Relaxed structures from a DFT study of the aqueous equilibrium [Ta(C6H6O7)(OH)3(H2O)] ⇌ [Ta(C6H5O7)(OH)3]⁻ + H2O + H⁺; ligand, in any protonation state: citrate

They can include metastable forms and fragments. Learned potentials proposed many of the starting structures.

A dissolved species (6 C, 11 H, 11 O and 1 Ta atoms, singlet), relaxed in B3LYP-D4 in a continuum of water:
29
pbc="F F F"
Ta -0.191 -2.182 0.115
O 0.227 -0.336 -0.521
C -0.468 0.813 -0.079
C 0.484 1.991 0.135
C 1.524 1.829 1.21
O 1.615 0.896 1.996
O 2.359 2.861 1.25
C -1.549 1.19 -1.126
C -1.052 1.342 -2.552
O -0.104 0.501 -2.954
O -1.523 2.154 -3.33
C -1.221 0.41 1.211
O -1.247 -0.879 1.396
O -1.769 1.229 1.935
H 1.007 2.225 -0.805
H -0.097 2.892 0.391
H -2.3 0.383 -1.157
H -2.061 2.114 -0.834
O -1.501 -2.464 -1.261
O -0.881 -3.557 1.262
O 1.285 -3.058 -0.734
O 1.325 -1.738 1.723
H 3.011 2.737 1.968
H 0.197 -0.047 -2.177
H -1.553 -1.899 -2.048
H -1.423 -3.493 2.062
H 2.24 -3.009 -0.582
H 1.461 -0.764 1.857
H 2.205 -2.14 1.648

A dissolved species (6 C, 9 H, 10 O and 1 Ta atoms, singlet), relaxed in B3LYP-D4 in a continuum of water:
26
pbc="F F F"
Ta 1.855 -0.307 0.803
O 0.389 0.802 0.032
C -0.745 0.168 -0.528
C -1.761 -0.133 0.588
C -1.178 -0.859 1.767
O 0.03 -1.033 1.966
O -2.071 -1.298 2.618
C -1.398 1.065 -1.588
C -0.484 1.553 -2.695
O -0.862 1.716 -3.842
O 0.768 1.855 -2.356
C -0.238 -1.171 -1.134
O 0.901 -1.54 -0.625
O -0.869 -1.8 -1.972
H -2.16 0.82 0.975
H -2.618 -0.707 0.207
H -2.254 0.553 -2.043
H -1.781 1.968 -1.081
O 2.664 -1.95 1.371
O 2.112 0.768 2.368
O 3.273 0.367 -0.271
H -1.639 -1.73 3.383
H 0.918 1.632 -1.401
H 2.397 -2.862 1.184
H 1.5 0.959 3.095
H 3.252 1.166 -0.821

A dissolved species (6 C, 11 H, 11 O and 1 Ta atoms, singlet), relaxed in B3LYP-D4 in a continuum of water:
29
pbc="F F F"
Ta -0.109 -2.214 0.056
O 0.247 -0.329 -0.502
C -0.465 0.778 0.011
C 0.464 1.968 0.265
C 1.534 1.775 1.309
O 1.641 0.811 2.05
O 2.408 2.769 1.441
C -1.577 1.181 -0.993
C -1.119 1.408 -2.422
O -0.161 0.61 -2.883
O -1.628 2.241 -3.152
C -1.18 0.294 1.294
O -1.167 -1.002 1.419
O -1.737 1.063 2.066
H 0.956 2.261 -0.677
H -0.134 2.838 0.581
H -2.313 0.361 -1.045
H -2.101 2.08 -0.647
O -1.441 -2.465 -1.303
O -0.735 -3.663 1.146
O 1.37 -3.005 -0.867
O 1.432 -1.812 1.652
H 2.241 3.499 0.816
H 0.172 0.036 -2.138
H -1.524 -1.867 -2.063
H -1.262 -3.657 1.959
H 2.328 -2.941 -0.735
H 1.539 -0.842 1.834
H 2.322 -2.178 1.532

A dissolved species (6 C, 9 H, 10 O and 1 Ta atoms, singlet), relaxed in B3LYP-D4 in a continuum of water:
26
pbc="F F F"
Ta 0.656 -1.15 1.7
O 0.58 0.43 0.496
C 0.254 0.264 -0.87
C -1.279 0.28 -1.028
C -1.997 -0.656 -0.097
O -1.475 -1.258 0.848
O -3.274 -0.787 -0.357
C 0.921 1.364 -1.709
C 0.692 2.788 -1.23
O 0.632 2.984 0.084
O 0.618 3.734 -1.995
C 0.792 -1.131 -1.278
O 1.011 -1.893 -0.246
O 0.951 -1.467 -2.443
H -1.668 1.29 -0.809
H -1.575 0.046 -2.061
H 2.013 1.21 -1.682
H 0.601 1.294 -2.756
O 0.363 -2.99 2.139
O -0.24 -0.28 3.153
O 2.452 -0.991 2.305
H -3.702 -1.382 0.292
H 0.666 2.104 0.552
H 0.121 -3.735 1.569
H -1.118 0.128 3.18
H 3.007 -0.197 2.243

A dissolved species (6 C, 9 H, 10 O and 1 Ta atoms, singlet), relaxed in B3LYP-D4 in a continuum of water:
26
pbc="F F F"
Ta -0.126 0.986 1.774
O 0.108 -0.569 0.626
C -0.458 -0.528 -0.664
C -1.95 -0.89 -0.516
C -2.726 -0.145 0.573
O -2.074 0.593 1.458
O -3.943 -0.253 0.634
C 0.297 -1.48 -1.582
C 1.764 -1.137 -1.695
O 2.407 -1.959 -2.52
O 2.333 -0.22 -1.121
C -0.357 0.935 -1.173
O -0.218 1.786 -0.205
O -0.455 1.228 -2.36
H -2.023 -1.96 -0.261
H -2.491 -0.748 -1.463
H -0.137 -1.485 -2.593
H 0.218 -2.51 -1.198
O 0.126 0.194 3.45
O -0.296 2.834 2.259
O 2.007 1.119 1.361
H 2.452 1.983 1.404
H -0.379 3.626 1.707
H 0.35 -0.391 4.184
H 2.217 0.706 0.487
H 3.352 -1.714 -2.565

A dissolved species (6 C, 9 H, 10 O and 1 Ta atoms, singlet), relaxed in B3LYP-D4 in a continuum of water:
26
pbc="F F F"
Ta 0.434 -1.053 1.538
O -0.611 -0.463 -0.052
C 0.089 0.324 -1.002
C 0.954 -0.604 -1.878
C 1.781 -1.667 -1.168
O 1.611 -1.845 0.131
O 2.572 -2.356 -1.794
C -0.899 1.106 -1.877
C -1.887 1.976 -1.124
O -2.351 1.5 0.03
O -2.29 3.045 -1.548
C 1.001 1.279 -0.179
O 1.225 0.835 1.028
O 1.47 2.309 -0.64
H 1.635 -0.015 -2.51
H 0.283 -1.153 -2.559
H -0.359 1.733 -2.596
H -1.497 0.377 -2.449
O -0.626 -2.502 2.051
O -0.874 0.203 2.747
O 1.807 -1.079 2.867
H -1.394 -3.041 2.282
H -1.743 -0.154 3.001
H -1.9 0.639 0.241
H 2.584 -0.517 3
H -1.013 1.124 2.461

A dissolved species (6 C, 9 H, 10 O and 1 Ta atoms, singlet), relaxed in B3LYP-D4 in a continuum of water:
26
pbc="F F F"
Ta 0.733 1.813 1.198
O -0.762 0.373 0.246
C -0.124 -0.856 -0.173
C 0.014 -1.76 1.059
C 0.731 -1.179 2.269
O 0.946 0.111 2.293
O 1.058 -1.905 3.2
C -0.966 -1.556 -1.243
C -1.323 -0.659 -2.4
O -1.483 0.55 -2.281
O -1.484 -1.297 -3.546
C 1.287 -0.474 -0.701
O 1.9 -1.189 -1.479
O 1.739 0.639 -0.207
H -0.998 -2.036 1.398
H 0.522 -2.692 0.774
H -0.448 -2.455 -1.598
H -1.919 -1.881 -0.791
O -0.709 2.393 2.296
O 2.221 2.686 1.985
O 0.356 2.982 -0.265
H -1.164 0.774 -0.57
H -1.768 -0.674 -4.244
H -1.619 2.067 2.366
H 2.784 3.393 1.631
H 0.477 2.831 -1.214

A dissolved species (6 C, 9 H, 10 O and 1 Ta atoms, singlet), relaxed in B3LYP-D4 in a continuum of water:
26
pbc="F F F"
Ta 0.806 1.951 1.112
O -0.434 0.617 -0.196
C 0.184 -0.654 -0.487
C 0.048 -1.596 0.724
C 0.525 -1.069 2.072
O 0.775 0.209 2.183
O 0.635 -1.834 3.024
C -0.438 -1.254 -1.749
C -1.945 -1.331 -1.685
O -2.636 -0.593 -0.994
O -2.457 -2.253 -2.484
C 1.674 -0.31 -0.7
O 2.421 -1.039 -1.334
O 2.038 0.788 -0.105
H -1.015 -1.856 0.858
H 0.58 -2.536 0.517
H -0.198 -0.62 -2.62
H -0.019 -2.249 -1.945
O -0.858 2.522 1.833
O 2.067 2.718 2.311
O 0.887 3.236 -0.298
H -1.415 0.501 -0.208
H -3.433 -2.223 -2.45
H -1.764 2.234 1.641
H 2.668 3.462 2.151
H 1.305 3.177 -1.171

A dissolved species with 12 outer waters (6 C, 35 H, 23 O and 1 Ta atoms, singlet), relaxed in B3LYP-D4 in a continuum of water:
65
pbc="F F F"
Ta -1.338 -1.455 0.148
O -0.349 0.238 -0.501
C -0.872 1.532 -0.259
C 0.218 2.528 0.16
C 0.812 2.315 1.529
O 0.546 1.363 2.26
O 1.639 3.263 1.901
C -1.58 2.039 -1.544
C -0.719 2.014 -2.787
O 0.071 0.958 -2.937
O -0.766 2.883 -3.645
C -1.967 1.396 0.824
O -2.289 0.16 1.079
O -2.495 2.37 1.345
H 1.041 2.505 -0.572
H -0.184 3.551 0.134
H -2.433 1.372 -1.759
H -1.968 3.054 -1.402
O -2.452 -1.646 -1.338
O -2.257 -2.611 1.347
O 0.102 -2.561 -0.564
O 0.057 -1.158 1.893
H 1.993 3.074 2.845
H 0.023 0.398 -2.105
H -2.338 -1.614 -2.353
H -2.283 -2.69 2.339
H 0.984 -2.657 -0.176
H 0.273 -0.187 1.972
H 0.938 -1.618 1.861
O -2.013 -1.716 -3.859
H -2.188 -0.912 -4.409
H -1.037 -1.851 -3.827
O 0.588 1.292 5.553
H 0.347 0.382 5.252
H 0.693 1.221 6.513
O -2.714 0.438 -5.391
H -1.976 0.956 -5.799
H -3.254 0.133 -6.136
O -0.584 1.939 -6.291
H 0.139 1.283 -6.183
H -0.567 2.418 -5.436
O 2.504 -2.273 4.511
H 3.151 -1.697 4.947
H 2.63 -2.114 3.551
O 0.607 -2.378 -3.291
H 0.454 -2.438 -2.32
H 1.292 -1.701 -3.391
O 2.481 2.818 4.314
H 1.834 2.215 4.765
H 3.326 2.341 4.321
O -2.287 -2.908 4.027
H -1.541 -2.398 4.417
H -3.085 -2.535 4.432
O -0.079 -1.284 4.691
H -0.159 -1.158 3.722
H 0.813 -1.702 4.769
O 1.36 0.122 -5.397
H 1.075 -0.788 -5.57
H 0.989 0.334 -4.518
O 2.583 -2.041 1.701
H 2.696 -1.378 0.97
H 2.817 -2.902 1.321
O 2.456 -0.132 -0.225
H 2.761 -0.39 -1.108
H 1.485 -0.014 -0.319

A dissolved species with 12 outer waters (6 C, 35 H, 23 O and 1 Ta atoms, singlet), relaxed in B3LYP-D4 in a continuum of water:
65
pbc="F F F"
Ta -0.421 -0.91 -0.837
O -0.39 0.858 -1.774
C -1.021 2.027 -1.294
C -0.09 3.26 -1.38
C 1.076 3.237 -0.419
O 2.002 2.424 -0.527
O 1.015 4.138 0.521
C -2.304 2.279 -2.122
C -2.095 2.337 -3.623
O -1.203 1.508 -4.144
O -2.743 3.073 -4.353
C -1.456 1.724 0.161
O -1.354 0.475 0.475
O -1.861 2.599 0.923
H 0.316 3.3 -2.401
H -0.685 4.162 -1.202
H -3 1.44 -1.95
H -2.801 3.2 -1.797
O -1.928 -1.606 -1.737
O -0.525 -2.011 0.747
O 0.913 -1.872 -1.854
O 1.41 -0.106 0.236
H 1.761 4.058 1.246
H -0.739 1.022 -3.405
H -2.348 -2.489 -1.499
H 0.097 -2.791 0.814
H 1.812 -2.022 -1.483
H 1.738 0.751 -0.116
H 2.159 -0.75 0.257
O 2.945 -2.313 -0.045
H 3.882 -2.549 0.022
H 2.433 -3.032 0.398
O 1.11 3.076 4.41
H 0.342 2.539 4.082
H 1.546 2.516 5.07
O 0.11 -0.984 3.2
H 1.015 -0.653 3.086
H -0.157 -1.271 2.291
O 0.723 -3.709 3.769
H 0.466 -2.762 3.688
H -0.043 -4.141 4.175
O -4.504 4.976 -3.267
H -3.901 4.307 -3.659
H -4.966 5.363 -4.026
O 2.702 4.001 2.413
H 2.167 3.623 3.16
H 3.341 3.298 2.153
O -1.028 1.617 3.535
H -0.707 0.704 3.365
H -1.368 1.939 2.675
O 0.325 -4.371 -2.884
H 0.537 -3.459 -2.576
H 1.16 -4.721 -3.229
O -0.61 -5.421 -0.575
H -0.215 -5.147 -1.446
H -0.702 -6.385 -0.619
O 4.224 2.089 1.133
H 4.165 1.187 1.484
H 3.475 2.164 0.501
O 1.147 -4.072 1.071
H 0.982 -4.139 2.042
H 0.577 -4.73 0.609
O -2.921 -3.937 -0.987
H -3.439 -4.389 -1.67
H -2.149 -4.529 -0.812

A dissolved species with 12 outer waters (6 C, 33 H, 22 O and 1 Ta atoms, singlet), relaxed in B3LYP-D4 in a continuum of water:
62
pbc="F F F"
Ta 0.98 -0.427 -0.546
O -0.352 1.076 -0.1
C -1.685 0.927 -0.557
C -2.501 0.134 0.485
C -1.755 -1.052 1.033
O -0.653 -1.426 0.586
O -2.309 -1.668 2.024
C -2.316 2.311 -0.791
C -1.49 3.203 -1.697
O -1.963 3.864 -2.611
O -0.19 3.254 -1.445
C -1.63 0.112 -1.876
O -0.513 -0.505 -2.051
O -2.59 0.053 -2.645
H -2.752 0.784 1.336
H -3.456 -0.217 0.062
H -3.324 2.209 -1.207
H -2.391 2.82 0.184
O 1.41 -2.262 -0.969
O 1.865 -0.248 1.138
O 2.149 0.507 -1.651
H -1.61 -2.322 2.477
H 0.035 2.525 -0.796
H 1.23 -2.979 -0.307
H 1.477 -0.469 2.037
H 2.184 1.162 -2.423
O -2.354 -2.259 -4.169
H -2.001 -2.043 -5.046
H -2.449 -1.391 -3.713
O 3.574 1.533 2.323
H 4.432 1.664 1.894
H 3.064 0.913 1.748
O 2.256 2.156 -3.647
H 1.39 2.491 -3.993
H 2.762 2.949 -3.414
O -0.398 1.738 2.674
H -0.356 1.555 1.711
H 0.327 2.387 2.833
O -1.572 -4.71 -0.367
H -1.29 -4.319 -1.236
H -2.254 -4.111 -0.027
O -0.12 3.019 -4.712
H 0.011 3.641 -5.444
H -0.728 3.475 -4.098
O -0.496 -2.992 3.159
H 0.037 -2.193 3.396
H 0.013 -3.437 2.439
O 3.078 0.302 4.77
H 3.371 0.79 3.966
H 2.957 0.984 5.448
O 0.782 -0.582 3.531
H 1.539 -0.301 4.101
H 0.26 0.243 3.357
O -0.52 -3.679 -2.641
H -1.134 -3.13 -3.184
H 0.112 -3.055 -2.232
O 1.752 3.437 3.11
H 2.476 2.856 2.778
H 1.753 4.207 2.522
O 0.726 -4.137 0.936
H 1.269 -4.933 1.036
H -0.117 -4.437 0.5

A dissolved species with 12 outer waters (6 C, 33 H, 22 O and 1 Ta atoms, singlet), relaxed in B3LYP-D4 in a continuum of water:
62
pbc="F F F"
Ta 0.992 -0.649 0.745
O -0.517 0.477 -0.087
C -1.662 -0.209 -0.571
C -2.66 -0.443 0.58
C -2.016 -0.93 1.849
O -0.798 -1.181 1.94
O -2.793 -1.059 2.872
C -2.336 0.612 -1.683
C -1.415 0.974 -2.828
O -1.755 0.971 -4
O -0.179 1.33 -2.493
C -1.156 -1.572 -1.115
O -0.014 -1.923 -0.627
O -1.801 -2.228 -1.931
H -3.171 0.502 0.821
H -3.444 -1.158 0.288
H -3.207 0.079 -2.081
H -2.687 1.559 -1.241
O 1.743 -2.268 1.446
O 1.355 0.555 2.18
O 2.336 -0.108 -0.456
H -2.208 -1.195 3.741
H -0.047 1.191 -1.509
H 1.937 -3.076 0.888
H 0.772 0.82 2.943
H 2.642 0.826 -0.743
O 0.282 -0.693 -5.383
H -0.374 -0.068 -5.025
H 0.108 -1.534 -4.903
O 3.002 -2.307 -2.116
H 2.838 -1.489 -1.597
H 3.939 -2.266 -2.359
O 0.801 -2.775 4.095
H 1.587 -2.782 4.662
H 1.142 -2.607 3.188
O 3.079 2.28 -1.035
H 2.69 2.581 -1.892
H 2.596 2.762 -0.325
O 1.96 2.898 -3.475
H 1.691 3.822 -3.593
H 1.127 2.41 -3.321
O -1.126 2.611 1.597
H -0.965 1.841 1.003
H -0.293 3.117 1.513
O -0.427 1.399 3.993
H -0.118 2.084 4.607
H -0.849 1.885 3.242
O 1.662 3.197 1.192
H 2.169 3.758 1.798
H 1.684 2.299 1.591
O 2.338 -4.223 -0.259
H 3.123 -4.736 -0.014
H 2.64 -3.608 -0.976
O -1.27 -1.122 4.876
H -0.943 -0.207 4.712
H -0.509 -1.707 4.63
O -3.351 3.8 0.462
H -4.013 3.855 1.167
H -2.559 3.401 0.894
O -0.16 -3.116 -4.026
H -0.656 -3.735 -4.583
H -0.759 -2.922 -3.272

A dissolved species (6 C, 8 H, 10 O and 1 Ta atoms, charge -1, singlet), relaxed in B3LYP-D4 in a continuum of water:
25
pbc="F F F"
Ta -1.697 0.442 -1.038
O -0.607 -0.304 0.48
C 0.796 -0.103 0.443
C 1.127 1.311 0.951
C 0.365 2.459 0.3
O -0.659 2.182 -0.448
O 0.722 3.62 0.515
C 1.504 -1.149 1.318
C 1.149 -2.594 1.025
O 1.947 -3.511 1.126
O -0.115 -2.839 0.691
C 1.216 -0.223 -1.049
O 0.229 -0.016 -1.864
O 2.371 -0.459 -1.39
H 0.891 1.351 2.028
H 2.204 1.512 0.853
H 1.215 -0.967 2.367
H 2.592 -1.034 1.248
O -2.477 -1.276 -1.392
O -3.199 1.145 -0.049
O -2.01 1.217 -2.775
H -0.601 -1.968 0.614
H -2.379 -2.121 -0.929
H -3.209 1.964 0.468
H -1.373 1.358 -3.491

A dissolved species (6 C, 10 H, 11 O and 1 Ta atoms, charge -1, singlet), relaxed in B3LYP-D4 in a continuum of water:
28
pbc="F F F"
Ta -1.174 -0.373 1.635
O -0.287 0.531 0.07
C 0.874 0.019 -0.551
C 0.509 -0.938 -1.727
C -0.607 -0.389 -2.595
O -0.393 0.233 -3.629
O -1.844 -0.613 -2.195
C 1.762 1.165 -1.068
C 2.063 2.283 -0.092
O 1.066 2.673 0.696
O 3.14 2.855 -0.047
C 1.585 -0.867 0.507
O 0.791 -1.24 1.459
O 2.762 -1.201 0.397
H 1.399 -1.09 -2.349
H 0.194 -1.908 -1.32
H 1.249 1.642 -1.92
H 2.711 0.761 -1.439
O -0.529 0.923 2.942
O -1.459 -1.762 2.941
O -1.914 -1.582 0.167
O -2.874 0.603 1.6
H -1.898 -1.066 -1.274
H 0.302 2.044 0.578
H -0.365 1.871 2.841
H -0.995 -2.607 3.027
H -2.52 -2.304 0.387
H -3.548 0.339 0.956

A dissolved species (6 C, 8 H, 10 O and 1 Ta atoms, charge -1, singlet), relaxed in B3LYP-D4 in a continuum of water:
25
pbc="F F F"
Ta -1.815 -1.441 0.273
O -0.488 -0.571 -0.9
C 0.545 0.195 -0.326
C 0.002 1.599 0.012
C -1.296 1.647 0.813
O -1.965 0.55 0.991
O -1.683 2.731 1.26
C 1.706 0.265 -1.343
C 2.83 1.258 -1.094
O 3.236 2.004 -1.975
O 3.4 1.27 0.099
C 0.939 -0.542 0.979
O 0.036 -1.337 1.418
O 2.027 -0.344 1.544
H 0.751 2.192 0.556
H -0.194 2.123 -0.938
H 1.267 0.512 -2.317
H 2.166 -0.734 -1.424
O -3.446 -1.101 -0.705
O -1.491 -3.189 -0.471
O -2.513 -2.051 1.967
H 2.938 0.626 0.735
H -3.91 -0.251 -0.735
H -0.958 -3.396 -1.253
H -2.086 -2.016 2.835

A dissolved species (6 C, 8 H, 10 O and 1 Ta atoms, charge -1, singlet), relaxed in B3LYP-D4 in a continuum of water:
25
pbc="F F F"
Ta -0.851 1.131 1.579
O 0.351 0.698 0.037
C 0.511 -0.663 -0.323
C -0.681 -1.099 -1.198
C -2.068 -0.807 -0.634
O -2.172 -0.033 0.402
O -3.057 -1.299 -1.185
C 1.851 -0.853 -1.052
C 2.094 0.093 -2.214
O 2.715 -0.234 -3.212
O 1.647 1.337 -2.082
C 0.495 -1.471 0.999
O -0.048 -0.817 1.978
O 0.928 -2.618 1.075
H -0.623 -0.574 -2.166
H -0.62 -2.175 -1.417
H 1.95 -1.882 -1.415
H 2.672 -0.669 -0.338
O 0.542 2.124 2.459
O -1.76 2.67 0.85
O -1.915 0.773 3.145
H 1.118 1.403 -1.233
H 1.407 2.369 2.099
H -2.479 2.649 0.201
H -2.005 -0.052 3.643

A dissolved species (6 C, 10 H, 11 O and 1 Ta atoms, charge -1, singlet), relaxed in B3LYP-D4 in a continuum of water:
28
pbc="F F F"
Ta 0.505 1.531 0.851
O 0.191 0.086 -0.625
C -0.457 -1.104 -0.229
C -1.975 -0.867 -0.128
C -2.419 0.31 0.728
O -3.6 0.41 1.064
O -1.537 1.21 1.06
C -0.178 -2.22 -1.251
C 1.286 -2.431 -1.586
O 1.757 -3.522 -1.871
O 2.043 -1.342 -1.603
C 0.107 -1.46 1.164
O 0.043 -2.588 1.648
O 0.627 -0.435 1.763
H -2.487 -1.77 0.234
H -2.353 -0.669 -1.145
H -0.607 -3.171 -0.913
H -0.674 -1.948 -2.199
O 2.364 1.557 0.323
O 0.892 1.819 2.765
O 0.174 3.486 1.032
O 0.051 2.477 -1.2
H 1.471 -0.565 -1.288
H 2.748 1.176 -0.48
H 1.06 1.006 3.265
H 0.253 3.794 1.946
H 0.257 1.887 -1.944
H 0.458 3.34 -1.382

A dissolved species (6 C, 8 H, 10 O and 1 Ta atoms, charge -1, singlet), relaxed in B3LYP-D4 in a continuum of water:
25
pbc="F F F"
Ta 1.572 -1.597 -0.558
O 0.354 -0.767 0.75
C -0.5 0.276 0.341
C 0.298 1.596 0.311
C 1.633 1.568 -0.426
O 2.112 0.424 -0.812
O 2.232 2.628 -0.624
C -1.673 0.347 1.343
C -2.586 1.563 1.303
O -3.091 1.925 0.137
O -2.887 2.174 2.32
C -0.96 -0.092 -1.093
O -0.199 -0.931 -1.686
O -1.97 0.421 -1.606
H 0.523 1.88 1.353
H -0.303 2.411 -0.118
H -2.309 -0.544 1.207
H -1.241 0.3 2.35
O 0.83 -3.354 -0.293
O 3.156 -1.822 0.524
O 2.258 -1.928 -2.332
H 1.913 -1.599 -3.175
H 0.177 -3.61 0.376
H -2.722 1.352 -0.618
H 3.383 -2.618 1.027

A dissolved species (6 C, 8 H, 10 O and 1 Ta atoms, charge -1, singlet), relaxed in B3LYP-D4 in a continuum of water:
25
pbc="F F F"
Ta 0.741 0.112 -1.837
O -0.183 -0.777 -0.304
C -0.289 -0.059 0.915
C 1.029 -0.182 1.699
C 2.305 0.177 0.943
O 2.251 0.319 -0.344
O 3.361 0.298 1.574
C -1.45 -0.613 1.754
C -2.794 -0.668 1.055
O -2.785 -0.978 -0.239
O -3.852 -0.485 1.633
C -0.518 1.427 0.526
O -0.994 2.246 1.308
O -0.126 1.695 -0.68
H 1.139 -1.231 2.019
H 0.988 0.428 2.613
H -1.56 -0.038 2.68
H -1.202 -1.652 2.033
O 1.775 -1.38 -2.494
O 1.565 1.563 -2.793
O -0.784 -0.165 -2.982
H -1.841 -1.053 -0.552
H 2.588 -1.728 -2.098
H 1.565 2.507 -2.58
H -0.929 0.239 -3.851

A dissolved species (6 C, 10 H, 11 O and 1 Ta atoms, charge -1, singlet), relaxed in B3LYP-D4 in a continuum of water:
28
pbc="F F F"
Ta -1.543 1.641 0.144
O -0.056 0.291 0.607
C 0.267 -0.789 -0.239
C 1.786 -0.924 -0.396
C 2.472 0.277 -0.989
O 1.936 1.13 -1.678
O 3.776 0.301 -0.718
C -0.317 -2.099 0.356
C 0.014 -2.338 1.818
O 0.081 -1.266 2.595
O 0.164 -3.457 2.286
C -0.44 -0.559 -1.598
O -1.3 0.406 -1.574
O -0.219 -1.277 -2.572
H 2.018 -1.775 -1.057
H 2.248 -1.15 0.576
H -1.418 -2.046 0.306
H 0.003 -2.971 -0.226
O -2.995 0.374 0.565
O -0.176 2.771 -0.734
O -1.39 2.309 1.947
O -2.87 2.88 -0.608
H -3.388 -0.256 -0.053
H -0.842 1.96 2.665
H -2.59 3.631 -1.151
H 0.598 2.317 -1.115
H -0.011 -0.448 2.003
H 4.192 1.066 -1.16

A dissolved species (6 C, 8 H, 10 O and 1 Ta atoms, charge -1, singlet), relaxed in B3LYP-D4 in a continuum of water:
25
pbc="F F F"
Ta 1.385 -0.821 1.25
O -0.389 -0.684 0.301
C -0.613 0.463 -0.498
C -1.679 0.163 -1.562
C -1.399 -1.044 -2.435
O -0.805 -2.08 -1.849
O -1.726 -1.108 -3.609
C -1.073 1.627 0.397
C -0.216 1.904 1.626
O -0.455 2.902 2.313
O 0.733 1.072 1.933
C 0.751 0.828 -1.149
O 1.761 0.315 -0.519
O 0.834 1.552 -2.137
H -2.631 -0.043 -1.042
H -1.835 1.035 -2.207
H -2.085 1.397 0.767
H -1.15 2.556 -0.187
O 2.042 -2.366 0.302
O 0.622 -1.779 2.724
O 3.083 -0.254 1.981
H -0.579 -1.834 -0.906
H 2.363 -2.399 -0.611
H -0.29 -2.051 2.902
H 3.352 0.647 2.213

A dissolved species (6 C, 10 H, 11 O and 1 Ta atoms, charge -1, singlet), relaxed in B3LYP-D4 in a continuum of water:
28
pbc="F F F"
Ta 1.315 0.95 1.148
O 0.716 -0.397 -0.221
C -0.395 -0.494 -1.065
C -0.684 0.851 -1.761
C -0.963 1.996 -0.799
O -0.254 2.048 0.286
O -1.813 2.849 -1.069
C -1.654 -0.985 -0.3
C -1.412 -2.275 0.459
O -0.907 -2.186 1.672
O -1.662 -3.373 -0.028
C -0.038 -1.527 -2.164
O -0.776 -1.82 -3.084
O 1.159 -2.07 -2.019
H 0.206 1.136 -2.346
H -1.529 0.752 -2.453
H -1.961 -0.196 0.399
H -2.462 -1.154 -1.023
O -0.113 0.129 2.34
O 2.74 -0.275 1.595
O 2.46 2.042 -0.01
O 1.562 2.245 2.603
H -0.655 -1.226 1.951
H 1.546 -1.653 -1.208
H -0.631 0.638 2.979
H 2.965 -1.093 1.129
H 2.176 2.86 -0.442
H 1.063 2.228 3.432

A dissolved species with 12 outer waters (6 C, 32 H, 22 O and 1 Ta atoms, charge -1, singlet), relaxed in B3LYP-D4 in a continuum of water:
61
pbc="F F F"
Ta -0.571 -0.951 0.795
O 0.62 0.071 -0.49
C 1.752 0.74 0.032
C 1.321 2.113 0.587
C 0.082 2.11 1.466
O -0.548 1.016 1.683
O -0.297 3.195 1.953
C 2.788 0.897 -1.102
C 3.959 1.845 -0.891
O 4.285 2.657 -1.745
O 4.659 1.743 0.227
C 2.273 -0.137 1.194
O 1.437 -0.992 1.628
O 3.41 0.028 1.681
H 2.136 2.58 1.16
H 1.109 2.784 -0.26
H 2.247 1.253 -1.987
H 3.21 -0.092 -1.342
O -2.26 -0.495 0.026
O -0.375 -2.657 -0.028
O -1.046 -1.557 2.542
H 4.257 1.06 0.857
H -2.671 0.421 -0.078
H -0.122 -3.018 -0.921
H -0.526 -1.392 3.375
O 0.023 -3.671 -2.464
H 0.536 -4.486 -2.564
H -0.937 -3.915 -2.594
O -3.205 1.891 -0.458
H -3.14 2.485 0.327
H -2.421 2.09 -1.027
O 3.132 -0.753 4.392
H 3.587 -1.595 4.545
H 3.318 -0.535 3.452
O 0.39 -1.007 4.751
H 1.367 -0.948 4.608
H 0.277 -1.629 5.485
O -0.945 1.965 -2.027
H -1.197 1.441 -2.819
H -0.412 1.335 -1.5
O -2.626 -4.082 -2.54
H -2.875 -3.123 -2.57
H -2.709 -4.311 -1.587
O -3.022 3.488 1.811
H -3.467 3.041 2.547
H -2.058 3.379 1.993
O -3.214 -1.407 -2.461
H -2.884 -1.14 -1.575
H -2.653 -0.898 -3.089
O 0.766 -1.081 -3.065
H 0.552 -2.03 -2.927
H 0.758 -0.695 -2.162
O -2.592 -4.377 0.26
H -2.293 -5.228 0.612
H -1.8 -3.795 0.298
O -1.459 0.08 -4.025
H -0.607 -0.378 -3.785
H -1.456 0.176 -4.989
O 1.045 5.544 1.382
H 0.526 6.239 1.814
H 0.564 4.709 1.59

A dissolved species with 12 outer waters (6 C, 32 H, 22 O and 1 Ta atoms, charge -1, singlet), relaxed in B3LYP-D4 in a continuum of water:
61
pbc="F F F"
Ta -1.056 -0.996 -0.034
O 0.256 0.103 -1.068
C 1.279 0.78 -0.375
C 0.716 2.109 0.173
C -0.597 1.993 0.933
O -1.184 0.853 1.01
O -1.083 3.008 1.465
C 2.446 1.017 -1.358
C 3.565 1.956 -0.946
O 3.994 2.809 -1.717
O 4.108 1.815 0.246
C 1.674 -0.146 0.802
O 0.818 -1.045 1.077
O 2.737 0.01 1.439
H 1.442 2.61 0.831
H 0.537 2.785 -0.678
H 2.015 1.417 -2.284
H 2.909 0.045 -1.598
O -2.671 -0.537 -0.93
O -0.595 -2.611 -0.98
O -1.729 -1.827 1.575
H 3.64 1.094 0.789
H -3.264 0.269 -0.814
H 0.13 -2.677 -1.67
H -1.141 -2.187 2.289
O -3.734 -0.357 2.872
H -3.021 -0.873 2.429
H -3.569 -0.47 3.82
O -2.582 -1.269 -3.662
H -2.538 -2.24 -3.519
H -2.693 -0.927 -2.749
O 0.315 -4.541 0.983
H -0.005 -3.912 0.306
H 0.233 -4.046 1.824
O 0.009 -2.947 3.334
H -0.278 -3.326 4.179
H 0.844 -2.449 3.524
O 1.258 -2.677 -2.878
H 1.153 -3.432 -3.476
H 0.892 -1.896 -3.369
O -3.78 2.283 1.988
H -3.725 1.371 2.361
H -2.845 2.574 1.904
O -2.392 -3.913 -2.692
H -1.794 -3.544 -2.004
H -1.852 -4.564 -3.165
O 0.21 5.448 1.283
H -0.256 4.583 1.349
H -0.412 6.092 1.652
O -4.181 1.588 -0.612
H -5.123 1.394 -0.738
H -4.095 1.872 0.339
O 6.114 4.439 -0.89
H 6.161 5.138 -1.559
H 5.366 3.869 -1.179
O 0.072 -0.407 -3.805
H -0.868 -0.706 -3.848
H 0.164 -0.074 -2.886
O 2.343 -1.552 3.795
H 2.563 -1.033 2.99
H 3.1 -2.144 3.924
